Relaxed structures: Mo0.75W0.25Se2 on SnSe2

In the stack, the two sheets are strained by up to about 3% to share a cell.

The stack (Mo12Se58Sn13W4), relaxed in r2SCAN+rVV10:
87
Lattice="13.5038 0 0 -6.7519 11.6946 0 0 0 23.9772" pbc="T T F"
Se 11.425 0.598 6.976
Se 1.558 1.5 6.975
Se 5.193 2.4 6.977
Se 8.83 3.298 6.978
Se -1.038 4.198 6.976
Se 2.597 5.1 6.976
Se 6.233 5.998 6.977
Se -3.633 6.896 6.977
Se 0.001 7.796 6.977
Se 3.635 8.695 6.975
Se 7.272 9.595 6.975
Se -2.596 10.495 6.975
Se 1.037 11.393 6.977
Sn 0 0 8.573
Sn 3.636 0.901 8.576
Sn 7.271 1.798 8.58
Sn 10.907 2.698 8.579
Sn 1.039 3.6 8.578
Sn 4.673 4.5 8.579
Sn 8.311 5.398 8.579
Sn -1.557 6.295 8.579
Sn 2.078 7.197 8.58
Sn 5.713 8.096 8.577
Sn -4.154 8.995 8.576
Sn -0.52 9.895 8.579
Sn 3.115 10.794 8.578
Se 5.716 0.306 10.183
Se 9.348 1.197 10.185
Se -0.526 2.099 10.18
Se 3.111 3.001 10.182
Se 6.752 3.898 10.185
Se 10.386 4.799 10.185
Se 0.518 5.698 10.187
Se 4.156 6.591 10.185
Se 7.796 7.494 10.18
Se -2.073 8.4 10.183
Se 1.561 9.296 10.187
Se 5.193 10.188 10.179
Se -4.673 11.097 10.174
Se 0.313 2.121 13.684
Se 3.691 2.116 13.681
Se 7.059 2.119 13.674
Se 10.444 2.123 13.676
Se -1.376 5.039 13.674
Se 2.001 5.043 13.671
Se 5.372 5.04 13.674
Se 8.748 5.044 13.672
Se -3.073 7.965 13.68
Se 0.311 7.966 13.673
Se 3.681 7.972 13.675
Se 7.06 7.971 13.683
Se -4.755 10.885 13.69
Se -1.38 10.885 13.676
Se 1.997 10.888 13.674
Se 5.375 10.895 13.682
Mo 0.305 0.168 15.321
Mo 3.693 0.165 15.319
Mo 7.056 0.166 15.314
Mo 10.443 0.169 15.316
W -1.377 3.095 15.315
Mo 2.001 3.101 15.316
W 5.376 3.094 15.314
Mo 8.75 3.101 15.313
Mo -3.072 6.012 15.314
Mo 0.316 6.013 15.313
Mo 3.681 6.015 15.313
Mo 7.066 6.014 15.314
W -4.756 8.94 15.32
Mo -1.379 8.945 15.315
W 1.997 8.942 15.313
Mo 5.372 8.95 15.318
Se 0.308 2.122 16.954
Se 3.69 2.12 16.953
Se 7.06 2.121 16.951
Se 10.44 2.121 16.952
Se -1.378 5.04 16.952
Se 1.999 5.043 16.954
Se 5.374 5.04 16.952
Se 8.75 5.042 16.954
Se -3.069 7.967 16.953
Se 0.313 7.967 16.951
Se 3.682 7.968 16.951
Se 7.064 7.967 16.954
Se -4.754 10.887 16.956
Se -1.377 10.889 16.956
Se 1.997 10.887 16.952
Se 5.373 10.891 16.957
